Relaxed surfaces of Sr4Ru4O11 (Pm)

Miller indices refer to the conventional cell with roughly a = 5.6 Å, b = 7.9 Å, c = 5.6 Å, beta = 90.0°. A slab's termination, or an adsorbate's site, needn't be the most stable one. Unless it was free, the lattice is the bulk crystal's, which may come from another functional.

A (010) slab with H added as an adsorbate (1 H, 44 O, 16 Ru and 16 Sr atoms, net moment 22.5 μB), relaxed in RPBE with the first 38 atoms held:
77
Lattice="-5.6245 5.6467 0 -5.6454 -5.6467 0 0 0 29.6907" pbc="T T F"
O -5.433 -2.646 6.329
O -5.423 3 6.329
O -8.596 0.24 6.406
O -2.961 0.24 6.406
Sr -8.43 -2.819 6.622
Sr -11.136 0.049 6.627
Sr -5.501 0.049 6.627
Sr -8.42 2.828 6.622
O -6.756 -4.277 8.339
Ru -5.55 -2.656 8.348
O -7.186 -1.475 8.295
O -1.551 -1.475 8.295
O -6.746 1.369 8.339
Ru -5.539 2.99 8.348
Ru -8.369 0.16 8.437
Ru -2.734 0.16 8.437
O -10.004 -1.058 8.647
O -4.369 -1.058 8.647
O -3.965 -3.859 8.68
O -3.955 1.787 8.68
Sr -5.534 -5.334 10.482
Sr -8.375 -2.519 10.482
Sr -2.74 -2.519 10.482
O -8.015 0.084 10.482
O -2.38 0.084 10.482
Sr -5.524 0.313 10.482
O -4.018 -3.9 12.167
O -9.994 -1.111 12.191
O -4.359 -1.111 12.191
O -4.008 1.747 12.167
Ru -5.565 -2.669 12.488
Ru -8.394 0.149 12.473
Ru -2.759 0.149 12.473
Ru -5.554 2.978 12.488
O -6.803 -4.263 12.65
O -7.174 -1.462 12.676
O -1.539 -1.462 12.676
O -6.793 1.384 12.65
Sr -8.33 -2.818 14.522
Sr -5.616 0.027 14.515
Sr -0.016 0.004 14.549
O -8.734 0.193 14.498
O -3.118 0.248 14.522
Sr -8.354 2.824 14.51
O -5.269 -2.635 14.582
O -5.208 2.961 14.581
O -1.536 -1.476 16.248
O -6.782 1.381 16.337
O -6.811 -4.241 16.383
O -7.198 -1.467 16.368
Ru -5.552 -2.654 16.523
Ru -8.394 0.162 16.527
Ru -5.535 2.98 16.511
Ru -2.767 0.16 16.573
O -4.016 -3.866 16.883
O -10.028 -1.082 16.86
O -4.386 -1.077 16.89
O -4.019 1.757 17
O -2.256 -0.08 18.425
O -8.099 0.161 18.426
Sr -5.435 -5.357 18.737
Sr -2.72 -2.598 18.687
Sr -8.37 -2.449 18.689
Sr -5.57 0.287 18.697
O -4.112 -1.148 20.425
Ru -2.684 0.269 20.413
O -4.127 1.695 20.359
O -6.941 -3.926 20.456
O -4.139 -3.934 20.475
Ru -5.536 -2.536 20.524
O -9.746 -1.164 20.503
Ru -5.531 3.108 20.54
O -1.247 -1.154 20.619
O -6.892 -1.146 20.606
O -6.912 1.713 20.559
Ru -8.311 0.275 20.664
H -8.392 0.315 22.242

A (010) slab (44 O, 16 Ru and 16 Sr atoms, net moment 21 μB), relaxed in RPBE with the first 38 atoms held:
76
Lattice="-5.6245 5.6467 0 -5.6454 -5.6467 0 0 0 29.6907" pbc="T T F"
O -6.892 -1.172 6.578
O -1.257 -1.172 6.578
O -6.931 -3.948 6.693
Ru -5.545 -2.549 6.685
Ru -8.321 0.261 6.719
Ru -2.686 0.261 6.719
O -6.92 1.699 6.693
Ru -5.535 3.098 6.685
O -4.137 -3.95 6.817
O -9.752 -1.162 6.751
O -4.117 -1.162 6.751
O -4.126 1.697 6.817
Sr -5.501 -5.378 8.511
Sr -8.356 -2.54 8.537
Sr -2.721 -2.54 8.537
Sr -5.491 0.269 8.511
O -7.943 -0.003 8.75
O -2.308 -0.003 8.75
O -4.018 -3.9 10.33
O -4.008 1.747 10.33
O -9.994 -1.111 10.353
O -4.359 -1.111 10.353
Ru -8.394 0.149 10.635
Ru -2.759 0.149 10.635
Ru -5.565 -2.669 10.65
Ru -5.554 2.978 10.65
O -6.803 -4.263 10.812
O -7.174 -1.462 10.839
O -1.539 -1.462 10.839
O -6.793 1.384 10.812
Sr -5.635 -5.633 12.676
Sr -8.368 -2.819 12.676
O -5.275 -2.655 12.676
Sr -5.625 0.013 12.676
O -8.751 0.213 12.676
O -3.116 0.213 12.676
Sr -8.358 2.827 12.676
O -5.265 2.992 12.676
O -7.184 -1.475 14.517
O -1.55 -1.476 14.523
O -6.797 -4.277 14.566
O -6.786 1.37 14.56
Ru -5.566 -2.675 14.736
Ru -8.395 0.141 14.717
Ru -2.762 0.139 14.718
Ru -5.559 2.971 14.735
O -4.021 -3.903 15.027
O -10.009 -1.112 14.997
O -4.375 -1.109 14.994
O -4.014 1.742 15.023
Sr -5.569 -5.378 16.691
Sr -8.359 -2.555 16.659
Sr -2.73 -2.554 16.68
O -8.07 0.068 16.686
O -2.446 0.06 16.69
Sr -5.553 0.273 16.692
O -4.293 -4.151 18.511
O -4.278 1.495 18.514
O -7.097 -3.718 18.61
O -7.094 1.92 18.629
O -9.504 -1.363 18.675
O -3.855 -1.353 18.726
Ru -8.295 0.275 18.735
Ru -2.648 0.283 18.74
Ru -5.476 -2.549 18.821
Ru -5.466 3.095 18.828
O -6.663 -0.919 18.875
O -1.018 -0.914 18.868
Sr -2.606 -2.588 20.538
Sr -8.238 -2.536 20.525
Sr -5.388 -5.278 20.556
Sr -5.326 0.338 20.55
O -5.448 -2.636 20.843
O -8.444 0.405 20.768
O -2.757 0.452 20.77
O -5.468 2.98 20.839

A (010) slab with CH3 added as an adsorbate (1 C, 3 H, 44 O, 16 Ru and 16 Sr atoms, net moment 22.5 μB), relaxed in RPBE with the first 38 atoms held:
80
Lattice="-5.6245 5.6467 0 -5.6454 -5.6467 0 0 0 29.6907" pbc="T T F"
O -5.433 -2.646 6.329
O -5.423 3 6.329
O -8.596 0.24 6.406
O -2.961 0.24 6.406
Sr -8.43 -2.819 6.622
Sr -11.136 0.049 6.627
Sr -5.501 0.049 6.627
Sr -8.42 2.828 6.622
O -6.756 -4.277 8.339
Ru -5.55 -2.656 8.348
O -7.186 -1.475 8.295
O -1.551 -1.475 8.295
O -6.746 1.369 8.339
Ru -5.539 2.99 8.348
Ru -8.369 0.16 8.437
Ru -2.734 0.16 8.437
O -10.004 -1.058 8.647
O -4.369 -1.058 8.647
O -3.965 -3.859 8.68
O -3.955 1.787 8.68
Sr -5.534 -5.334 10.482
Sr -8.375 -2.519 10.482
Sr -2.74 -2.519 10.482
O -8.015 0.084 10.482
O -2.38 0.084 10.482
Sr -5.524 0.313 10.482
O -4.018 -3.9 12.167
O -9.994 -1.111 12.191
O -4.359 -1.111 12.191
O -4.008 1.747 12.167
Ru -5.565 -2.669 12.488
Ru -8.394 0.149 12.473
Ru -2.759 0.149 12.473
Ru -5.554 2.978 12.488
O -6.803 -4.263 12.65
O -7.174 -1.462 12.676
O -1.539 -1.462 12.676
O -6.793 1.384 12.65
Sr -8.329 -2.818 14.523
Sr -5.62 0.028 14.515
Sr -0.014 0.001 14.545
O -8.731 0.192 14.497
O -3.12 0.245 14.52
Sr -8.357 2.824 14.506
O -5.27 -2.628 14.578
O -5.208 2.955 14.577
O -1.537 -1.477 16.241
O -6.782 1.379 16.344
O -6.813 -4.241 16.369
O -7.198 -1.467 16.372
Ru -5.555 -2.654 16.52
Ru -8.397 0.163 16.527
Ru -5.537 2.979 16.508
Ru -2.768 0.159 16.569
O -4.019 -3.867 16.875
O -10.029 -1.084 16.854
O -4.386 -1.08 16.89
O -4.019 1.754 16.995
O -2.253 -0.075 18.418
O -8.114 0.166 18.43
Sr -5.431 -5.358 18.729
Sr -2.723 -2.595 18.677
Sr -8.373 -2.445 18.686
Sr -5.578 0.287 18.69
O -4.122 -1.141 20.418
Ru -2.686 0.271 20.406
O -4.121 1.702 20.352
O -6.932 -3.933 20.453
O -4.131 -3.928 20.467
Ru -5.538 -2.535 20.515
O -9.756 -1.157 20.494
Ru -5.533 3.107 20.534
O -6.904 -1.153 20.597
O -1.261 -1.165 20.614
O -6.906 1.701 20.555
Ru -8.314 0.281 20.675
C -8.421 0.353 22.752
H -8.456 1.409 23.046
H -9.334 -0.17 23.061
H -7.527 -0.139 23.154

A (010) slab with O added as an adsorbate (12 O, 4 Ru and 4 Sr atoms, net moment 3.9 μB), relaxed in RPBE with the first 10 atoms held:
20
Lattice="5.635 0 0 0.0105 5.6467 0 0 0 21.6265" pbc="T T F"
O 2.653 0.189 6.476
O 0.248 2.974 6.458
Sr 2.834 2.799 6.697
Sr 0.121 5.644 6.703
O 4.477 1.384 8.314
O 4.106 4.184 8.288
Ru 2.876 0.149 8.492
Ru 0.081 2.978 8.476
O 1.627 1.747 8.797
O 1.286 4.536 8.774
O 3.135 0.144 10.441
Sr 0.121 0.242 10.644
Sr 2.917 3.073 10.628
O 1.477 1.692 12.155
O 1.482 4.408 12.197
O 4.366 1.667 12.397
Ru 0.086 3.056 12.37
Ru 2.978 0.225 12.534
O 4.381 4.438 12.464
O 2.716 0.267 14.236

A (010) slab with O added as an adsorbate (12 O, 4 Ru and 4 Sr atoms, net moment 3.6 μB), relaxed in RPBE with the first 10 atoms held:
20
Lattice="5.635 0 0 0.0105 5.6467 0 0 0 21.6265" pbc="T T F"
O 2.653 0.189 6.476
O 0.248 2.974 6.458
Sr 2.834 2.799 6.697
Sr 0.121 5.644 6.703
O 4.477 1.384 8.314
O 4.106 4.184 8.288
Ru 2.876 0.149 8.492
Ru 0.081 2.978 8.476
O 1.627 1.747 8.797
O 1.286 4.536 8.774
O 5.323 2.871 10.518
O 3.303 5.605 10.507
Sr 0.107 0.265 10.66
Sr 2.85 3.076 10.662
O 1.487 1.621 12.382
Ru 0.012 3.05 12.446
O 1.47 4.444 12.414
Ru 2.937 0.214 12.453
O 4.278 1.602 12.721
O 4.318 4.426 12.769

A (010) slab with Cl added as an adsorbate (1 Cl, 11 O, 4 Ru and 4 Sr atoms, net moment 4.7 μB), relaxed in RPBE with the first 9 atoms held:
20
Lattice="5.635 0 0 0.0105 5.6467 0 0 0 21.6265" pbc="T T F"
O 4.334 4.499 6.592
O 4.309 1.73 6.732
Ru 2.899 0.284 6.771
Ru 0.044 3.129 6.776
O 1.47 4.51 6.824
O 1.463 1.721 6.892
O 3.255 0.084 8.644
Sr 0.111 0.313 8.644
Sr 2.906 3.127 8.644
O 1.583 1.811 10.246
O 1.222 4.621 10.489
Ru 2.815 0.246 10.687
O 4.495 1.403 10.729
Ru 0.079 3.01 10.808
O 4.054 4.183 10.905
O 2.559 0.435 12.567
Sr 5.634 0.119 12.711
O 0.353 2.833 12.675
Sr 2.921 2.996 12.856
Cl 4.264 4.492 14.912

A (010) slab (11 O, 4 Ru and 4 Sr atoms, net moment 3.7 μB), relaxed in RPBE with the first 9 atoms held:
19
Lattice="5.635 0 0 0.0105 5.6467 0 0 0 21.6265" pbc="T T F"
O 4.334 4.499 6.592
O 4.309 1.73 6.732
Ru 2.899 0.284 6.771
Ru 0.044 3.129 6.776
O 1.47 4.51 6.824
O 1.463 1.721 6.892
O 3.255 0.084 8.644
Sr 0.111 0.313 8.644
Sr 2.906 3.127 8.644
O 1.643 1.856 10.459
O 1.239 4.665 10.534
Ru 2.849 0.236 10.702
O 4.489 1.439 10.722
Ru 0.054 3.055 10.791
O 4.054 4.233 10.821
Sr 0.063 0.146 12.485
Sr 2.809 2.922 12.5
O 2.704 0.315 12.731
O 0.164 3.043 12.794

A (010) slab with H added as an adsorbate (1 H, 11 O, 4 Ru and 4 Sr atoms, net moment 2.8 μB), relaxed in RPBE with the first 9 atoms held:
20
Lattice="5.635 0 0 0.0105 5.6467 0 0 0 21.6265" pbc="T T F"
O 4.334 4.499 6.592
O 4.309 1.73 6.732
Ru 2.899 0.284 6.771
Ru 0.044 3.129 6.776
O 1.47 4.51 6.824
O 1.463 1.721 6.892
O 3.255 0.084 8.644
Sr 0.111 0.313 8.644
Sr 2.906 3.127 8.644
O 1.287 1.721 10.389
Ru 0.062 3.261 10.646
O 1.586 4.484 10.591
Ru 2.825 0.411 10.696
O 4.151 1.995 10.736
O 4.451 4.749 11.031
Sr 0.024 0.66 12.557
Sr 2.959 3.284 12.562
O 2.581 0.508 12.685
O 5.059 2.76 13.903
H 5.064 2.749 14.874

A (010) slab with CO added as an adsorbate (1 C, 45 O, 16 Ru and 16 Sr atoms, net moment 23.9 μB), relaxed in RPBE with the first 38 atoms held:
78
Lattice="-5.6245 5.6467 0 -5.6454 -5.6467 0 0 0 29.6907" pbc="T T F"
O -5.433 -2.646 6.329
O -5.423 3 6.329
O -8.596 0.24 6.406
O -2.961 0.24 6.406
Sr -8.43 -2.819 6.622
Sr -11.136 0.049 6.627
Sr -5.501 0.049 6.627
Sr -8.42 2.828 6.622
O -6.756 -4.277 8.339
Ru -5.55 -2.656 8.348
O -7.186 -1.475 8.295
O -1.551 -1.475 8.295
O -6.746 1.369 8.339
Ru -5.539 2.99 8.348
Ru -8.369 0.16 8.437
Ru -2.734 0.16 8.437
O -10.004 -1.058 8.647
O -4.369 -1.058 8.647
O -3.965 -3.859 8.68
O -3.955 1.787 8.68
Sr -5.534 -5.334 10.482
Sr -8.375 -2.519 10.482
Sr -2.74 -2.519 10.482
O -8.015 0.084 10.482
O -2.38 0.084 10.482
Sr -5.524 0.313 10.482
O -4.018 -3.9 12.167
O -9.994 -1.111 12.191
O -4.359 -1.111 12.191
O -4.008 1.747 12.167
Ru -5.565 -2.669 12.488
Ru -8.394 0.149 12.473
Ru -2.759 0.149 12.473
Ru -5.554 2.978 12.488
O -6.803 -4.263 12.65
O -7.174 -1.462 12.676
O -1.539 -1.462 12.676
O -6.793 1.384 12.65
Sr -8.327 -2.814 14.53
Sr -5.624 0.036 14.524
Sr -0.008 0.001 14.543
O -8.72 0.193 14.512
O -3.12 0.247 14.513
Sr -8.362 2.826 14.505
O -5.275 -2.626 14.573
O -5.212 2.938 14.573
O -1.53 -1.472 16.224
O -6.811 -4.243 16.363
O -7.194 -1.466 16.397
O -6.782 1.38 16.389
Ru -5.553 -2.654 16.515
Ru -8.4 0.16 16.542
Ru -5.533 2.975 16.503
Ru -2.77 0.157 16.56
O -10.024 -1.085 16.831
O -4.016 -3.872 16.857
O -4.385 -1.079 16.863
O -4.013 1.754 16.976
O -2.274 -0.075 18.409
O -8.118 0.147 18.482
Sr -5.446 -5.367 18.695
Sr -2.713 -2.611 18.66
Sr -8.363 -2.463 18.689
Sr -5.581 0.272 18.699
O -4.15 -3.926 20.303
O -4.125 1.689 20.346
O -9.773 -1.187 20.37
O -4.116 -1.16 20.419
Ru -2.689 0.258 20.415
O -6.892 1.724 20.426
O -6.933 -3.942 20.455
Ru -5.541 -2.547 20.498
O -6.884 -1.174 20.539
Ru -5.539 3.107 20.514
O -1.257 -1.161 20.612
Ru -8.338 0.272 20.639
C -8.428 0.328 22.48
O -8.492 0.36 23.638

A (010) slab with CO added as an adsorbate (1 C, 45 O, 16 Ru and 16 Sr atoms, net moment 21.1 μB), relaxed in RPBE with the first 38 atoms held:
78
Lattice="-5.6245 5.6467 0 -5.6454 -5.6467 0 0 0 29.6907" pbc="T T F"
O -6.892 -1.172 6.578
O -1.257 -1.172 6.578
O -6.931 -3.948 6.693
Ru -5.545 -2.549 6.685
Ru -8.321 0.261 6.719
Ru -2.686 0.261 6.719
O -6.92 1.699 6.693
Ru -5.535 3.098 6.685
O -4.137 -3.95 6.817
O -9.752 -1.162 6.751
O -4.117 -1.162 6.751
O -4.126 1.697 6.817
Sr -5.501 -5.378 8.511
Sr -8.356 -2.54 8.537
Sr -2.721 -2.54 8.537
Sr -5.491 0.269 8.511
O -7.943 -0.003 8.75
O -2.308 -0.003 8.75
O -4.018 -3.9 10.33
O -4.008 1.747 10.33
O -9.994 -1.111 10.353
O -4.359 -1.111 10.353
Ru -8.394 0.149 10.635
Ru -2.759 0.149 10.635
Ru -5.565 -2.669 10.65
Ru -5.554 2.978 10.65
O -6.803 -4.263 10.812
O -7.174 -1.462 10.839
O -1.539 -1.462 10.839
O -6.793 1.384 10.812
Sr -5.635 -5.633 12.676
Sr -8.368 -2.819 12.676
O -5.275 -2.655 12.676
Sr -5.625 0.013 12.676
O -8.751 0.213 12.676
O -3.116 0.213 12.676
Sr -8.358 2.827 12.676
O -5.265 2.992 12.676
O -7.171 -1.462 14.522
O -1.537 -1.474 14.509
O -6.797 1.378 14.545
O -6.813 -4.272 14.556
Ru -5.565 -2.677 14.713
Ru -8.392 0.143 14.718
Ru -2.761 0.124 14.719
Ru -5.563 2.961 14.752
O -4.035 -3.907 15.044
O -9.987 -1.134 15.002
O -4.364 -1.137 15.033
O -4.023 1.719 15.037
Sr -5.532 -5.347 16.69
Sr -2.724 -2.553 16.731
Sr -8.353 -2.527 16.672
O -2.425 0.023 16.691
O -8.069 0.128 16.703
Sr -5.533 0.285 16.743
O -3.961 1.778 18.447
O -10 -1.082 18.497
O -3.946 -3.85 18.571
O -4.363 -1.034 18.635
O -6.718 -4.271 18.71
Ru -2.723 0.189 18.725
Ru -5.544 2.986 18.746
O -7.182 -1.51 18.8
Ru -8.384 0.134 18.755
O -1.548 -1.451 18.919
O -6.759 1.339 18.866
Ru -5.526 -2.662 19.065
Sr -8.534 -2.674 20.567
Sr -0.061 -0.038 20.57
Sr -5.322 0.257 20.606
Sr -8.181 2.719 20.608
O -8.638 0.13 20.725
O -2.862 0.382 20.666
O -5.513 2.928 20.827
C -5.503 -2.697 21.09
O -6.358 -3.425 21.728
O -4.64 -1.968 21.731
